Relaxed structures: Pbcn CaNb2O6(100) on Fm-3m CaF2(110)

2 cells of CaNb2O6(100) on 3 of CaF2(110), with [001] along [001]; the film is strained by +4.2% and +0.3% in the plane and −2.2% along its normal. The learned potential PET-MAD placed the film on the substrate, for up to three pairs of terminations. DFT then relaxed up to 6 Å on each side of the interface, with the rest of the substrate held and the rest of the film rigid, and the same atoms of each slab alone.

The interface (42 Ca, 60 F, 24 Nb and 72 O atoms), relaxed in r2SCAN+rVV10:
198
Lattice="0 5.4269 0 -11.5121 0 0 0 0 53.76" pbc="T T F"
F -11.509 1.426 6.941
F -7.672 1.426 6.941
F -3.835 1.426 6.941
F -11.509 4 6.949
F -7.671 4 6.949
F -3.834 4 6.949
Ca -9.591 2.713 7.129
Ca -5.753 2.713 7.129
Ca -1.916 2.713 7.129
Ca -11.511 0 8.8
Ca -7.673 0 8.8
Ca -3.836 0 8.8
F -9.591 1.349 8.904
F -5.754 1.349 8.904
F -1.917 1.349 8.904
F -9.591 4.078 8.905
F -5.754 4.078 8.905
F -1.916 4.078 8.905
F -11.511 1.355 10.787
F -7.673 1.355 10.787
F -3.836 1.355 10.787
Ca -9.593 2.713 10.823
Ca -5.755 2.713 10.823
Ca -1.918 2.713 10.823
F -7.674 4.071 10.788
F -3.836 4.071 10.788
F 0.001 4.071 10.788
Ca -7.675 0 12.717
Ca -3.837 0 12.717
Ca 0 0 12.717
F -9.593 1.357 12.717
F -5.756 1.357 12.717
F -1.919 1.357 12.717
F -9.593 4.07 12.717
F -5.756 4.07 12.717
F -1.919 4.07 12.717
F -7.675 1.357 14.636
F -3.837 1.357 14.636
F 0 1.357 14.636
Ca -9.593 2.713 14.636
Ca -5.756 2.713 14.636
Ca -1.919 2.713 14.636
F -7.675 4.07 14.636
F -3.837 4.07 14.636
F 0 4.07 14.636
Ca -7.675 0 16.554
Ca -3.837 0 16.554
Ca 0 0 16.554
F -9.593 1.357 16.554
F -5.756 1.357 16.554
F -1.919 1.357 16.554
F -9.593 4.07 16.554
F -5.756 4.07 16.554
F -1.919 4.07 16.554
F -7.675 1.357 18.473
F -3.837 1.357 18.473
F 0 1.357 18.473
Ca -9.593 2.713 18.473
Ca -5.756 2.713 18.473
Ca -1.919 2.713 18.473
F -7.675 4.07 18.473
F -3.837 4.07 18.473
F 0 4.07 18.473
Ca -0.008 0.002 20.32
F -9.562 1.344 20.367
F -5.735 1.358 20.435
F -1.963 1.358 20.388
F -9.569 4.079 20.362
F -5.763 4.062 20.418
F -1.94 4.081 20.373
Ca -7.658 5.424 20.422
Ca -3.844 5.418 20.462
F -0.003 1.404 22.159
F -11.507 4.041 22.169
Ca -9.549 2.708 22.253
Ca -5.734 2.71 22.34
Ca -1.974 2.73 22.292
F -7.684 1.344 22.375
F -3.824 4.048 22.363
F -7.719 4.085 22.367
F -3.787 1.317 22.49
Ca -11.473 0.015 23.912
F -9.741 1.357 24.153
F -9.775 4.004 24.172
F -5.811 4.144 24.152
F -1.728 4.1 24.183
F -5.783 1.347 24.254
F -1.637 1.448 24.257
Ca -7.827 5.424 24.383
Ca -3.723 0.146 24.68
Ca -0.059 2.825 25.444
Ca -5.857 2.828 25.906
O -3.873 2.009 26.407
O -11.281 4.899 26.352
O -7.837 4.009 26.619
O -5.209 4.907 26.649
O -7.28 1.294 26.656
O -9.982 2.099 26.759
O -2.354 4.321 26.832
O -1.247 1.654 26.933
Nb -8.609 2.57 27.709
Nb -2.779 2.687 27.678
Nb -0.832 5.383 27.721
Nb -6.556 5.297 27.762
O -2.646 0.824 28.849
O -6.654 3.495 28.785
O -0.926 3.575 28.842
O -8.367 0.814 28.857
O -11.266 0.796 29.109
O -5.538 0.841 29.074
O -3.83 3.514 29.098
O -9.542 3.566 29.087
Nb -11.464 2.606 30.212
Nb -5.686 2.604 30.237
Nb -9.408 5.322 30.211
Nb -3.631 5.319 30.192
O -10.032 1.454 31.184
O -4.276 1.454 31.184
O -10.829 4.161 31.19
O -5.073 4.161 31.19
O -6.99 2.067 31.331
O -1.234 2.067 31.331
O -8.13 4.797 31.343
O -2.374 4.797 31.343
Ca -6.297 0.198 32.628
Ca -0.541 0.198 32.628
Ca -8.83 2.907 32.621
Ca -3.074 2.907 32.621
O -8.138 1.041 33.917
O -2.382 1.041 33.917
O -6.997 3.74 33.91
O -1.241 3.74 33.91
O -10.853 1.647 34.067
O -5.097 1.647 34.067
O -10.049 4.368 34.064
O -4.293 4.368 34.064
Nb -9.406 0.477 35.037
Nb -3.65 0.477 35.037
Nb -11.489 3.191 35.041
Nb -5.733 3.191 35.041
O -9.622 2.279 36.167
O -3.866 2.279 36.167
O -11.3 4.987 36.164
O -5.544 4.987 36.164
O -6.74 2.28 36.407
O -0.984 2.28 36.407
O -8.422 4.983 36.408
O -2.666 4.983 36.408
Nb -6.527 0.478 37.538
Nb -0.771 0.478 37.538
Nb -8.613 3.192 37.53
Nb -2.857 3.192 37.53
O -7.973 1.65 38.505
O -2.217 1.65 38.505
O -7.173 4.371 38.511
O -1.417 4.371 38.511
O -11.012 1.039 38.656
O -5.256 1.039 38.656
O -9.875 3.735 38.667
O -4.119 3.735 38.667
Ca -9.174 0.197 39.945
Ca -3.418 0.197 39.945
Ca -5.951 2.906 39.952
Ca -0.195 2.906 39.952
O -9.872 2.068 41.243
O -4.116 2.068 41.243
O -11.005 4.794 41.235
O -5.249 4.794 41.235
O -7.156 1.454 41.391
O -1.4 1.454 41.391
O -7.952 4.159 41.385
O -2.196 4.159 41.385
Nb -8.584 2.611 42.357
Nb -2.828 2.611 42.357
Nb -6.52 5.327 42.364
Nb -0.764 5.327 42.364
O -8.401 0.822 43.503
O -2.645 0.822 43.503
O -6.691 3.538 43.47
O -0.935 3.538 43.47
O -11.298 0.819 43.73
O -5.542 0.819 43.73
O -9.55 3.521 43.763
O -3.794 3.521 43.763
Nb -11.416 2.636 44.833
Nb -5.66 2.636 44.833
Nb -9.359 5.319 44.898
Nb -3.603 5.319 44.898
O -10.834 4.185 45.808
O -5.078 4.185 45.808
O -10.135 1.346 45.883
O -4.378 1.346 45.883
O -6.934 2.176 45.983
O -1.178 2.176 45.983
O -8.107 4.863 46.064
O -2.351 4.863 46.064
Ca -6.261 0.273 46.802
Ca -0.505 0.273 46.802

The strained slab of Pbcn CaNb2O6(100) alone (12 Ca, 24 Nb and 72 O atoms), relaxed in r2SCAN+rVV10:
108
Lattice="0 5.4269 0 -11.5121 0 0 0 0 34.56" pbc="T T F"
Ca -5.974 2.979 6.782
Ca -0.218 2.979 6.782
O -9.886 2.129 7.5
O -4.13 2.129 7.5
O -11.057 4.883 7.585
O -5.301 4.883 7.585
O -7.856 4.047 7.69
O -2.099 4.047 7.69
O -7.162 1.46 7.75
O -1.406 1.46 7.75
Nb -8.636 2.579 8.671
Nb -2.88 2.579 8.671
Nb -6.582 5.335 8.735
Nb -0.826 5.335 8.735
O -8.44 0.796 9.808
O -2.684 0.797 9.808
O -6.684 3.532 9.842
O -0.929 3.532 9.842
O -11.304 0.818 10.098
O -5.548 0.818 10.098
O -9.58 3.528 10.063
O -3.824 3.528 10.063
Nb -11.471 2.594 11.207
Nb -5.715 2.594 11.207
Nb -9.414 5.307 11.213
Nb -3.658 5.307 11.213
O -10.032 1.442 12.179
O -4.276 1.442 12.179
O -10.829 4.149 12.185
O -5.073 4.149 12.185
O -6.989 2.055 12.325
O -1.233 2.055 12.325
O -8.13 4.785 12.338
O -2.374 4.785 12.338
Ca -6.297 0.186 13.623
Ca -0.541 0.186 13.623
Ca -8.83 2.895 13.616
Ca -3.074 2.895 13.616
O -8.137 1.029 14.912
O -2.381 1.029 14.912
O -6.997 3.728 14.905
O -1.241 3.728 14.905
O -10.853 1.635 15.062
O -5.096 1.635 15.062
O -10.049 4.356 15.059
O -4.293 4.356 15.059
Nb -9.406 0.465 16.032
Nb -3.65 0.465 16.032
Nb -11.489 3.179 16.036
Nb -5.733 3.179 16.036
O -9.621 2.267 17.162
O -3.865 2.267 17.162
O -11.3 4.975 17.159
O -5.544 4.975 17.159
O -6.74 2.268 17.401
O -0.984 2.268 17.401
O -8.422 4.971 17.403
O -2.666 4.971 17.403
Nb -6.527 0.467 18.533
Nb -0.771 0.467 18.533
Nb -8.613 3.18 18.525
Nb -2.857 3.18 18.525
O -7.973 1.638 19.5
O -2.217 1.638 19.5
O -7.173 4.359 19.506
O -1.417 4.359 19.506
O -11.012 1.027 19.651
O -5.256 1.027 19.651
O -9.875 3.722 19.662
O -4.119 3.722 19.662
Ca -9.174 0.185 20.94
Ca -3.418 0.185 20.94
Ca -5.951 2.894 20.947
Ca -0.195 2.894 20.947
O -9.871 2.056 22.238
O -4.115 2.056 22.238
O -11.005 4.782 22.23
O -5.249 4.782 22.23
O -7.156 1.442 22.386
O -1.4 1.442 22.386
O -7.952 4.147 22.38
O -2.196 4.147 22.38
Nb -8.584 2.599 23.351
Nb -2.828 2.599 23.351
Nb -6.52 5.315 23.358
Nb -0.764 5.315 23.358
O -8.401 0.81 24.498
O -2.645 0.81 24.498
O -6.691 3.526 24.465
O -0.935 3.526 24.465
O -11.298 0.807 24.725
O -5.542 0.807 24.725
O -9.55 3.509 24.758
O -3.794 3.509 24.758
Nb -11.416 2.624 25.828
Nb -5.66 2.624 25.828
Nb -9.359 5.307 25.893
Nb -3.603 5.307 25.893
O -10.834 4.173 26.803
O -5.078 4.173 26.803
O -10.134 1.334 26.878
O -4.378 1.334 26.878
O -6.934 2.164 26.978
O -1.178 2.164 26.978
O -8.107 4.851 27.059
O -2.351 4.851 27.059
Ca -6.261 0.261 27.797
Ca -0.505 0.261 27.797
